Relaxed structures: amorphous SiO2/HfO2 with an oxide layer of 50% Sr and 50% U

Each slab has the added oxide between SiO2 below and HfO2 above. Learned potentials melted, quenched and relaxed it. DFT then relaxed only its middle, for up to 12 steps.

A slab (Hf24O112Si24Sr4U4), relaxed in r2SCAN:
168
Lattice="10.5 0 0 0 10.5 0 0 0 30" pbc="T T F"
O 3.287 2.171 5.345
O 3.533 9.895 5.289
O 1.272 0.677 5.378
O 3.229 7.18 5.639
O 9.991 2.781 5.732
Si 2.821 0.724 5.892
O 2.45 4.68 5.856
O 5.011 3.895 6.033
O 9.232 0.253 6.081
Si 0.002 1.269 6.139
O 7.404 2.807 6.188
Si 3.462 3.5 6.252
Si 3.416 8.642 6.32
Si 2.376 6.126 6.55
Si 8.826 3.444 6.66
O 0.836 6.633 6.712
O 8.62 5.064 6.759
Si 6.089 3.212 7.036
O 1.993 8.897 7.116
O 7.237 9.408 7.207
O 4.726 8.61 7.253
Si 8.752 9.887 7.381
O 3.221 0.674 7.498
O 6.768 6.92 7.452
Si 0.744 7.982 7.642
O 9.786 8.64 7.553
O 0.48 1.343 7.699
O 5.498 1.942 7.858
O 3.233 3.182 7.851
Si 7.53 5.58 7.875
Si 6.188 8.374 7.871
O 6.457 4.384 8.087
O 3.021 6.167 8.065
O 9.069 2.975 8.202
Si 3.953 1.817 8.4
O 8.807 0.345 8.7
Si 9.789 1.639 8.759
O 1.061 7.471 9.177
O 8.156 5.763 9.356
Si 2.346 6.517 9.5
O 6.352 8.545 9.503
O 3.857 1.841 9.973
O 10.338 1.97 10.221
O 3.499 7.358 10.255
O 2.026 5.233 10.477
O 5.706 5.818 10.483
Si 7.325 5.638 10.749
O 5.163 10.304 10.868
Si 6.234 9.09 11.056
Si 4.688 1.274 11.222
Si 4.595 6.697 11.251
O 7.515 4.169 11.402
O 5.909 2.17 11.719
O 7.847 6.818 11.704
Si 10.112 2.381 11.761
O 5.316 7.983 11.926
O 10.179 3.969 12.085
Si 2.377 5.031 12.077
O 7.338 9.466 12.127
O 8.583 1.937 12.167
O 3.52 1.079 12.335
O 3.748 5.846 12.34
Si 7.221 2.911 12.351
O 0.823 1.639 12.541
O 2.595 3.516 12.63
O 1.22 5.794 12.952
Si 2.317 1.958 13.102
O 6.146 5.656 13.323
Si 10.367 4.928 13.4
O 9.241 5.979 13.815
U 7.153 7.06 13.75
Sr 0.181 8.173 13.839
O 7.052 3.007 13.94
O 2.68 8.836 13.88
Sr 8.148 0.368 14.102
U 4.185 9.874 14.157
O 2.623 1.322 14.543
O 10.233 10.252 14.532
O 5.276 8.179 14.589
O 8.138 8.344 14.602
O 0.301 4.018 14.655
O 5.665 0.433 14.789
O 5.843 5.479 15.999
U 6.527 3.664 16.098
Sr 1.191 0.102 16.235
O 8.353 4.29 16.24
Sr 3.725 7.031 16.203
O 0.88 8.012 16.196
O 3.841 9.868 16.234
O 4.838 2.64 16.348
O 0.069 2.323 16.707
U 0.193 4.16 16.773
O 1.912 5.241 16.832
O 7.193 1.778 16.92
Hf 5.247 0.706 16.96
O 9.855 6.037 17.422
Si 0.282 7.405 17.521
O 6.35 10.241 18.367
O 6.691 3.909 18.522
O 9.776 8.244 18.515
O 4.087 0.883 18.567
O 4.181 6.847 18.592
O 1.452 7.162 18.64
O 1.312 0.684 18.683
O 9.243 3.771 18.738
O 7.091 7.3 18.693
O 1.345 3.746 18.764
O 8.998 0.371 18.861
Hf 7.984 2.11 18.941
O 3.863 3.799 18.894
Hf 7.902 5.505 19.035
Hf 2.681 5.516 19.122
Hf 7.918 9.106 19.156
Hf 2.568 2.111 19.277
O 6.421 1.954 20.172
Hf 5.27 7.316 20.227
Hf 5.151 0.145 20.258
Hf 0.115 0.354 20.275
Hf 5.308 3.77 20.265
Hf 0.042 3.858 20.392
O 6.441 5.511 20.439
Hf 0.281 7.578 20.409
O 1.223 5.592 20.577
O 9.149 5.63 20.613
O 6.507 9.059 20.578
O 1.21 9.21 20.647
O 9.139 2.171 20.724
O 4.023 9.028 20.679
O 3.942 2.016 20.81
O 1.2 2.132 20.773
O 3.93 5.59 20.78
O 9.158 9.018 20.792
O 5.058 0.332 22.413
O 10.309 0.323 22.427
O 5.059 3.83 22.413
O 10.311 3.824 22.43
O 5.06 7.331 22.409
O 10.311 7.326 22.43
O 2.531 0.327 22.608
O 7.783 0.336 22.62
O 2.533 3.83 22.611
O 7.785 3.833 22.618
O 2.53 7.329 22.607
O 7.787 7.334 22.619
Hf 3.65 2.079 22.894
Hf 8.901 2.082 22.914
Hf 3.649 5.582 22.894
Hf 8.902 5.582 22.914
Hf 3.649 9.079 22.892
Hf 8.901 9.085 22.912
Hf 1.069 0.325 24.007
Hf 6.31 0.335 24.002
Hf 1.07 3.826 24.009
Hf 6.311 3.833 24.001
Hf 1.069 7.327 24.009
Hf 6.311 7.334 23.998
O 2.22 2.076 24.426
O 5.02 2.086 24.37
O 7.461 2.086 24.436
O 10.278 2.076 24.382
O 2.217 5.581 24.426
O 5.018 5.587 24.368
O 7.459 5.584 24.431
O 10.274 5.575 24.387
O 2.218 9.074 24.426
O 5.019 9.084 24.366
O 7.458 9.085 24.432
O 10.274 9.083 24.386

A slab (Hf24O112Si24Sr4U4), relaxed in r2SCAN:
168
Lattice="10.5 0 0 0 10.5 0 0 0 30" pbc="T T F"
O 6.418 1.572 5.371
O 6.151 4.342 5.397
O 4.098 6.416 5.372
O 1.29 6.825 5.416
O 8.534 3.008 5.544
O 9.166 7.465 5.516
O 7.341 9.453 5.678
O 0.769 2.7 5.943
Si 6.956 3.012 5.94
O 6.619 6.899 5.948
O 4.811 10.078 5.936
O 10.021 4.987 6.005
Si 5.498 5.743 6.004
Si 6.309 0.128 6.13
Si 10.364 6.546 6.146
Si 2.75 7.057 6.111
Si 7.791 7.989 6.231
O 2.774 8.665 6.342
O 2.642 0.963 6.401
Si 9.867 3.431 6.351
Si 3.431 10.082 6.764
Si 2.055 2.389 6.899
O 3.116 3.634 6.919
O 5.06 5.32 7.511
O 2.64 6.227 7.505
O 6.863 2.955 7.573
O 6.517 0.387 7.715
O 10.346 6.828 7.757
O 8.091 8.083 7.838
O 9.66 3.035 7.926
Si 3.524 4.917 7.864
O 3.594 10.123 8.371
O 1.585 2.335 8.457
Si 6.589 1.735 8.601
Si 9.029 7.041 8.677
O 8.13 5.674 8.851
Si 0.226 2.903 9.125
O 3.456 4.559 9.411
O 7.898 1.392 9.479
O 5.413 1.909 9.678
Si 3.36 9.776 9.934
O 0.289 4.304 9.953
O 9.511 7.473 10.135
O 10.275 1.84 10.207
O 6.052 4.448 10.239
O 4.187 8.368 10.201
O 1.758 9.727 10.213
Si 7.308 5.467 10.256
O 6.563 6.918 10.623
Si 8.92 1.076 10.662
Si 4.469 4.53 10.666
O 9.581 10.053 10.739
O 3.843 0.434 10.957
Si 5.064 7.367 11.148
Si 4.834 1.711 11.213
O 8.441 4.785 11.26
Si 0.607 9.921 11.339
Si 10.087 4.534 11.408
O 4.286 5.962 11.434
O 4.098 3.184 11.483
Si 9.905 7.386 11.7
O 0.155 5.939 11.998
O 8.342 1.354 12.095
O 0.581 8.474 12.096
O 0.855 0.648 12.388
O 10.458 3.335 12.414
O 5.267 8.248 12.508
O 5.599 1.425 12.583
O 8.749 7.547 12.754
Sr 7.645 9.655 13.071
Si 0.41 1.971 13.26
Sr 7.504 2.699 13.995
Si 4.897 8.149 14.097
O 1.632 2.343 14.26
O 9.739 1.82 14.374
Sr 3.882 1.376 14.499
O 4.206 6.739 14.529
O 6.571 5.089 14.613
Sr 10.46 6.894 14.579
O 4.036 9.381 14.647
O 6.345 8.023 14.868
O 7.397 0.454 15.121
O 9.505 9.247 15.113
O 1.261 4.851 15.172
Hf 0.24 3.02 15.831
O 9.106 4.117 15.869
U 5.775 6.131 15.91
O 2.383 0.209 16.2
O 5.272 2.385 16.318
U 8.612 10.181 16.478
O 4.116 4.739 16.556
O 1.909 7.469 16.74
Hf 2.234 5.396 16.75
O 9.92 6.638 16.833
U 3.297 9.245 16.887
O 10.239 1.246 17.096
O 4.718 7.39 17.143
O 6.76 4.289 17.216
O 4.821 10.476 17.307
O 0.962 3.961 17.477
Hf 8.709 5.202 17.572
O 7.125 6.659 17.641
O 7.482 0.322 17.832
U 5.274 3.311 17.999
O 9.785 9.204 18.137
Hf 0.45 7.559 18.403
O 1.808 9.47 18.45
O 3.766 2.251 18.662
O 8.951 3.484 18.719
Hf 0.371 0.454 18.916
O 2.132 5.671 18.857
O 4.156 8.855 18.986
O 5.033 5.303 19.072
Hf 5.591 7.344 19.069
Hf 5.701 0.04 19.178
O 9.881 5.95 19.185
O 1.161 2.232 19.283
O 6.488 1.978 19.529
Hf 0.467 4.197 19.502
O 6.661 8.897 19.604
O 9.398 0.736 20.251
Hf 8.361 2.355 20.333
O 1.304 7.747 20.304
Hf 2.818 2.075 20.531
Hf 3.418 5.331 20.466
Hf 2.748 9.039 20.504
O 1.739 0.258 20.648
O 4.39 0.35 20.76
O 4.342 7.202 20.83
O 4.393 3.632 20.919
O 1.938 3.958 20.851
O 9.716 3.674 21.018
O 3.197 2.034 22.558
O 8.447 2.034 22.561
O 3.197 5.536 22.558
O 8.447 5.535 22.56
O 3.198 9.034 22.557
O 8.447 9.033 22.56
O 0.474 2.031 22.76
O 5.726 2.034 22.756
O 0.475 5.531 22.758
O 5.726 5.533 22.755
O 0.476 9.032 22.757
O 5.725 9.034 22.754
Hf 4.614 0.285 23.042
Hf 9.864 0.28 23.045
Hf 4.614 3.784 23.041
Hf 9.863 3.781 23.046
Hf 4.613 7.283 23.04
Hf 9.863 7.281 23.045
Hf 1.95 2.031 24.145
Hf 7.2 2.032 24.145
Hf 1.951 5.53 24.145
Hf 7.2 5.532 24.145
Hf 1.952 9.03 24.144
Hf 7.199 9.033 24.144
O 3.248 0.283 24.514
O 8.496 0.282 24.518
O 3.246 3.783 24.513
O 8.495 3.784 24.519
O 3.247 7.284 24.516
O 8.496 7.284 24.52
O 0.805 0.28 24.57
O 6.054 0.284 24.567
O 0.805 3.781 24.573
O 6.055 3.784 24.569
O 0.807 7.281 24.57
O 6.055 7.284 24.567

A slab (Hf24O112Si24Sr4U4), relaxed in r2SCAN:
168
Lattice="10.5 0 0 0 10.5 0 0 0 30" pbc="T T F"
O 2.559 4.74 5.313
O 4.433 6.752 5.327
O 5.259 4.156 5.382
O 10.474 4.151 5.65
Si 4.066 5.213 5.761
O 2.59 8.597 5.759
O 5.133 9.379 5.822
O 5.955 1.586 5.867
O 10.284 9.016 6.037
O 7.864 3.404 6.06
Si 6.244 3.152 6.247
Si 4.122 8.143 6.166
Si 1.242 4.993 6.264
O 0.971 6.608 6.296
O 7.634 10.082 6.324
Si 6.064 0.06 6.481
Si 1.165 8.214 6.467
Si 9.262 3.897 6.725
Si 8.955 9.348 6.963
O 3.843 5.244 7.359
O 9.126 5.378 7.367
O 8.441 7.936 7.537
O 5.896 3.523 7.793
O 1.379 4.453 7.816
O 4.256 7.725 7.764
O 9.848 2.943 7.939
O 5.434 0.229 7.981
O 1.408 8.662 8
O 6.817 6.023 8.14
Si 8.358 6.497 8.217
O 9.446 10.3 8.177
Si 3.867 6.323 8.553
Si 0.545 3.571 8.913
Si 6.134 4.733 8.854
O 3.257 0.65 9.198
O 2.492 6.607 9.322
Si 4.86 0.345 9.445
Si 1.732 8.029 9.465
O 1.662 2.622 9.647
O 4.865 5.511 9.559
Si 9.318 0.307 9.679
O 8.638 6.839 9.771
O 8.265 1.493 10.035
O 6.93 3.872 10.019
O 0.396 0.529 10.113
Si 1.962 1.084 10.077
O 5.532 1.654 10.103
O 10.325 4.434 10.1
O 5.355 9.511 10.241
O 0.391 7.807 10.284
O 2.615 8.989 10.387
O 8.852 9.506 10.529
Si 6.926 2.331 10.598
Si 9.366 7.974 10.668
O 2.475 0.737 11.615
Si 9.969 4.544 11.776
O 6.491 7.543 11.812
Si 5.674 8.993 11.771
Si 2.701 9.541 11.93
O 8.432 5.26 12.016
O 6.808 2.237 12.205
O 9.091 7.697 12.242
O 10.205 3.028 12.295
O 4.171 9.072 12.447
Si 7.785 6.698 12.533
O 6.573 10.105 12.49
O 0.567 5.446 12.56
O 1.473 9.121 12.813
Sr 10.431 0.604 12.897
Sr 2.039 3.437 12.996
Si 6.87 0.992 13.307
O 8.356 0.944 13.843
O 7.54 6.722 14.106
Sr 0.504 7.392 14.104
O 4.652 6.51 14.21
O 1.685 1.474 14.43
O 5.831 1.127 14.56
O 2.664 4.372 15.113
O 5.343 8.969 15.436
O 10.434 10.097 15.383
U 5.844 6.889 15.503
O 2.429 9.202 15.712
O 6.143 4.764 15.852
Sr 8.853 1.496 16.024
U 1.639 0.319 16.088
O 1.049 6.167 16.29
U 5.569 0.169 16.529
O 3.786 1.02 16.833
U 2.538 5.101 16.82
O 7.327 10.209 16.777
O 7.117 7.276 16.924
O 0.526 1.881 16.955
O 6.744 2.371 16.962
Si 5.884 3.764 17.04
O 4.002 6.625 17.037
O 4.266 3.581 17.306
O 5.061 9.257 18.378
O 6.381 4.19 18.542
O 2.005 3.507 18.583
O 9.14 3.457 18.736
O 2.04 8.668 18.74
O 9.284 8.709 18.713
O 2.041 0.905 18.816
O 9.037 0.989 18.782
O 2.132 6.107 18.752
O 9.257 6.195 18.811
O 5.581 1.291 18.886
Hf 3.661 2.154 18.858
Hf 7.61 7.428 18.908
Hf 0.302 2.224 19.021
Hf 3.876 7.613 18.975
O 5.679 6.683 19.129
Hf 7.438 2.35 19.174
Hf 0.382 7.533 19.193
O 4.024 3.735 20.16
O 7.24 9.007 20.175
Hf 5.526 10.182 20.232
Hf 2.182 4.783 20.338
Hf 9.162 4.81 20.312
Hf 5.696 5.046 20.314
Hf 2.102 10.047 20.34
Hf 9.074 10.098 20.259
O 0.431 3.688 20.534
O 0.349 8.93 20.648
O 3.877 8.95 20.585
O 0.323 0.963 20.71
O 3.789 1.014 20.694
O 7.391 3.688 20.685
O 3.799 6.223 20.731
O 7.518 6.24 20.722
O 7.366 0.963 20.754
O 0.458 6.222 20.76
O 2.127 5.088 22.416
O 5.629 5.088 22.416
O 9.13 5.088 22.414
O 2.129 10.337 22.417
O 5.628 10.337 22.417
O 9.131 10.337 22.418
O 2.129 2.362 22.609
O 5.629 2.363 22.611
O 9.126 2.363 22.609
O 2.128 7.614 22.607
O 5.629 7.614 22.61
O 9.128 7.614 22.609
Hf 0.377 1.248 22.899
Hf 3.878 1.248 22.9
Hf 7.377 1.248 22.9
Hf 0.378 6.498 22.898
Hf 3.878 6.499 22.898
Hf 7.378 6.499 22.898
Hf 2.129 3.834 23.998
Hf 5.629 3.835 23.999
Hf 9.128 3.835 23.999
Hf 2.129 9.084 24
Hf 5.629 9.084 24
Hf 9.13 9.084 24
O 0.378 2.687 24.422
O 3.878 2.687 24.425
O 7.378 2.686 24.427
O 0.377 5.129 24.372
O 3.877 5.128 24.372
O 7.38 5.128 24.372
O 0.379 7.936 24.423
O 3.877 7.936 24.424
O 7.379 7.936 24.426
O 0.379 10.379 24.374
O 3.878 10.378 24.375
O 7.378 10.377 24.374

A slab (Hf24O112Si24Sr4U4), relaxed in r2SCAN:
168
Lattice="10.5 0 0 0 10.5 0 0 0 30" pbc="T T F"
O 8.712 0.802 5.414
O 0.924 1.578 5.529
O 3.571 0.845 5.581
O 3.072 6.178 5.57
O 9.361 3.34 5.656
O 2.744 3.464 5.67
O 6.132 10.405 5.812
O 8.337 8.736 5.855
Si 9.87 1.815 5.993
O 0.664 5.128 5.977
O 4.128 8.732 6.04
Si 2.43 1.911 6.098
O 8.807 6.131 6.065
Si 2.249 4.91 6.218
Si 7.721 10.218 6.157
Si 4.583 10.281 6.339
Si 9.651 4.77 6.4
Si 3.612 7.319 6.626
Si 8.448 7.494 6.896
O 4.711 6.505 7.504
O 9.931 1.533 7.597
O 7.008 7.413 7.59
O 2.352 7.602 7.636
O 2.51 1.845 7.725
O 2.392 4.998 7.843
O 7.852 10.403 7.77
O 4.439 0.126 7.942
O 9.295 4.494 7.972
O 9.434 7.773 8.174
O 7.606 2.42 8.266
O 6.715 4.896 8.354
Si 6.062 6.389 8.364
Si 8.604 1.15 8.451
Si 3.667 1.329 8.743
Si 7.96 3.932 8.725
Si 2.115 6.365 8.674
O 4.771 2.489 9.12
O 0.806 5.91 9.492
O 3.084 6.867 9.841
Si 9.107 8.009 9.822
O 5.689 6.761 9.886
O 9.02 0.885 9.964
O 3.188 0.591 10.062
O 7.681 8.58 10.087
O 7.402 3.641 10.27
Sr 5.988 9.973 10.286
Si 5.784 3.109 10.406
O 10.212 9.082 10.381
O 9.356 6.662 10.771
O 5.064 4.449 11.012
Si 0.262 5.907 11.029
Si 9.883 0.022 11.087
O 0.915 0.549 11.335
Si 5.385 6.023 11.32
Si 2.8 7.389 11.324
Si 2.456 0.101 11.428
O 5.823 1.822 11.371
O 2.757 8.987 11.435
O 0.189 4.491 11.799
O 1.38 6.805 11.895
O 4.064 6.711 12.07
O 6.585 6.408 12.292
O 9.05 0.158 12.431
O 3.171 0.731 12.699
O 5.918 9.863 12.734
Si 0.363 3.927 13.385
U 5.34 1.062 13.459
O 10.358 2.396 13.575
O 1.845 4.179 13.94
Hf 6.722 7.598 13.877
O 4.666 2.615 14.222
O 9.779 4.858 14.176
Hf 9.096 1.058 14.285
O 7.212 1.691 14.336
Sr 1.866 6.624 14.523
O 4.955 7.698 14.614
O 8.002 8.974 14.563
O 10.321 9.976 14.827
Sr 2.008 0.471 14.921
O 7.559 6.125 14.91
O 9.98 7.244 14.98
O 4.536 10.366 14.994
O 2.593 8.7 15.194
Si 9.128 5.841 15.285
Si 9.403 8.757 15.373
Si 4.159 8.841 15.484
O 1.472 2.409 16.247
Sr 6.92 3.541 16.319
U 2.837 3.696 16.259
O 9.11 1.658 16.435
O 1.825 5.289 16.474
O 4.414 4.812 16.688
O 9.139 5.185 16.737
O 4.134 1.929 16.856
O 9.221 8.756 16.922
O 4.599 8.693 16.982
O 0.384 10.486 18.421
U 9.659 1.68 18.454
O 8.244 3.355 18.516
O 0.275 3.462 18.502
O 5.666 0.043 18.599
O 5.651 3.425 18.573
O 3 3.495 18.599
O 0.303 6.958 18.582
O 8.373 0.028 18.683
O 3.102 6.92 18.731
O 5.586 6.865 18.659
O 3.103 10.426 18.695
U 4.402 1.64 18.815
Hf 9.605 5.297 18.786
O 8.317 6.947 18.763
Hf 4.396 5.256 18.944
Hf 4.391 8.598 18.916
Hf 9.575 8.634 18.866
Hf 1.681 6.96 20.136
O 0.526 1.692 20.246
Hf 7.02 3.443 20.187
Hf 1.632 3.481 20.164
Hf 6.935 6.93 20.177
Hf 1.681 10.425 20.151
Hf 7.015 10.451 20.196
O 0.556 5.189 20.327
O 0.564 8.743 20.329
O 5.762 1.704 20.449
O 5.816 5.14 20.429
O 5.848 8.719 20.36
O 8.368 5.106 20.542
O 3.052 1.731 20.582
O 8.315 1.732 20.591
O 3.094 5.138 20.596
O 3.069 8.71 20.619
O 8.349 8.756 20.602
O 1.936 3.439 22.274
O 7.191 3.457 22.274
O 1.942 6.928 22.28
O 7.194 6.957 22.272
O 7.188 10.446 22.282
O 1.935 10.451 22.283
O 4.465 3.448 22.462
O 9.713 3.45 22.476
O 4.467 6.944 22.463
O 9.721 6.951 22.472
O 4.46 10.449 22.477
O 9.714 10.447 22.488
Hf 3.344 1.7 22.764
Hf 8.602 1.7 22.766
Hf 3.345 5.194 22.758
Hf 8.601 5.203 22.759
Hf 3.353 8.694 22.761
Hf 8.601 8.698 22.771
Hf 0.685 3.446 23.863
Hf 5.929 3.452 23.854
Hf 0.684 6.942 23.865
Hf 5.935 6.948 23.854
Hf 0.686 10.446 23.871
Hf 5.932 10.45 23.862
O 1.975 1.699 24.24
O 7.221 1.706 24.228
O 1.975 5.186 24.234
O 7.222 5.207 24.225
O 1.977 8.69 24.228
O 7.224 8.699 24.238
O 4.782 1.705 24.287
O 10.034 1.701 24.296
O 4.78 5.199 24.283
O 10.032 5.2 24.292
O 4.786 8.696 24.286
O 10.036 8.692 24.302

A slab (Hf24O112Si24Sr4U4), relaxed in r2SCAN:
168
Lattice="10.5 0 0 0 10.5 0 0 0 30" pbc="T T F"
O 4.519 5.859 5.303
O 6.736 7.377 5.442
O 4.384 8.617 5.405
O 4.951 3.143 5.638
O 5.227 0.574 5.84
O 8.844 5.83 5.781
Si 5.155 7.275 5.826
O 8.979 3.137 5.98
O 2.621 10.382 6.092
O 0.638 4.596 6.237
Si 4.517 4.554 6.294
Si 4.161 9.939 6.312
Si 8.043 7.101 6.377
O 9.036 8.365 6.439
O 8.569 0.456 6.486
O 1.422 2.11 6.547
Si 9.541 4.578 6.496
Si 5.426 1.963 6.655
Si 8.461 1.982 7.002
O 3.075 4.313 6.988
Si 1.598 0.597 7.128
Si 1.624 3.633 7.102
O 6.899 2.22 7.221
Si 9.264 9.726 7.276
O 0.322 10.137 7.32
O 5.689 4.797 7.401
O 5.017 7.252 7.453
O 7.51 6.721 7.875
O 4.508 1.939 8.009
O 4.37 9.854 7.951
O 9.303 4.631 8.13
Si 6.006 6.187 8.174
O 9.339 2.092 8.383
O 2.257 0.732 8.606
O 1.1 3.578 8.655
O 8.564 9.489 8.743
Si 3.866 0.668 8.792
Si 10.008 3.449 9.015
O 6.017 6.026 9.769
O 6.754 8.543 10.238
Si 8.005 9.572 10.234
O 3.984 0.504 10.383
O 7.498 0.538 10.623
O 9.807 3.62 10.602
Si 6.9 7.007 10.706
O 8.503 6.69 10.893
O 3.624 3.059 11.43
O 9.075 9.126 11.395
O 2.554 9.26 11.749
Si 3.118 0.277 11.755
O 6.391 2.555 11.833
Si 9.431 7.623 11.912
Si 7.409 1.344 12.02
O 0.552 7.515 12.018
O 1.741 1.14 12.133
O 6.096 6.954 12.109
Si 9.54 3.393 12.179
O 8.861 1.948 12.404
O 8.653 4.583 12.816
Si 1.794 8.281 12.8
O 4.175 0.686 12.906
U 4.583 2.834 12.928
O 0.381 3.25 13.104
O 7.027 0.352 13.28
O 4.313 4.968 13.273
O 2.942 7.283 13.326
O 8.857 7.204 13.375
Si 1.392 2 13.459
U 4.998 6.765 13.774
Si 8.418 5.73 13.968
O 2.661 2.712 14.144
O 1.185 9.12 14.065
O 6.868 5.836 14.445
O 5.678 2.933 14.588
O 0.629 1.136 14.659
O 6.096 8.478 14.73
O 9.282 9.742 14.851
Si 0.367 10.056 15.112
O 9.318 5.406 15.238
U 7.22 10.096 15.186
Sr 2.676 4.677 15.6
O 4.484 6.334 15.562
O 7.824 1.448 15.984
Sr 9.652 3.125 15.961
O 5.445 0.706 16.099
O 1.978 6.955 16.181
Sr 10.219 7.078 16.648
U 6.068 2.494 16.65
O 0.662 9.758 16.679
Sr 6.344 6.947 16.881
O 7.583 9.176 16.921
O 7.404 3.946 17.008
O 4.463 3.646 17.074
O 0.854 4.292 17.083
Si 2.859 7.314 17.432
O 4.102 8.347 17.421
O 3.202 5.959 18.36
O 1.889 7.98 18.615
O 9.463 0.32 18.747
O 9.416 5.579 18.727
O 2.639 0.136 18.791
O 6.088 0.295 18.752
O 9.466 2.999 18.81
O 6.068 5.496 18.84
O 9.54 8.279 18.786
Hf 0.723 9.728 18.837
O 6.061 2.952 18.933
O 2.533 3.2 19.046
Hf 0.64 4.192 18.996
O 6.185 8.235 18.992
Hf 4.447 9.622 19.03
Hf 7.841 9.578 19.13
Hf 4.325 4.287 19.151
Hf 7.804 4.332 19.191
O 0.908 5.763 20.304
Hf 9.581 6.967 20.338
O 0.796 0.542 20.445
Hf 2.555 1.635 20.362
Hf 9.539 1.647 20.376
Hf 6.036 6.85 20.421
Hf 2.517 6.961 20.373
Hf 6.053 1.603 20.45
O 4.325 0.539 20.609
O 7.791 0.506 20.641
O 4.234 5.757 20.648
O 7.806 5.795 20.645
O 4.176 8.344 20.646
O 0.7 3.012 20.827
O 4.361 3.055 20.839
O 7.803 3.07 20.829
O 0.794 8.32 20.808
O 7.903 8.328 20.817
O 2.549 1.921 22.497
O 6.042 1.919 22.498
O 9.536 1.919 22.499
O 2.546 7.177 22.472
O 6.039 7.172 22.476
O 9.538 7.174 22.473
O 2.546 4.447 22.682
O 6.041 4.445 22.692
O 9.542 4.444 22.687
O 2.548 9.704 22.67
O 6.051 9.702 22.673
O 9.546 9.702 22.671
Hf 0.794 3.333 22.979
Hf 4.293 3.329 22.984
Hf 7.791 3.331 22.985
Hf 0.797 8.587 22.95
Hf 4.298 8.585 22.952
Hf 7.796 8.584 22.954
Hf 2.549 0.663 24.074
Hf 6.048 0.663 24.077
Hf 9.546 0.663 24.076
Hf 2.545 5.925 24.061
Hf 6.042 5.925 24.068
Hf 9.543 5.925 24.063
O 0.795 1.958 24.449
O 0.793 7.217 24.422
O 4.291 7.217 24.429
O 7.791 7.217 24.431
O 4.295 1.957 24.458
O 7.791 1.959 24.46
O 0.796 4.777 24.497
O 4.29 4.775 24.504
O 7.794 4.778 24.503
O 0.798 10.015 24.488
O 4.299 10.013 24.488
O 7.8 10.014 24.494
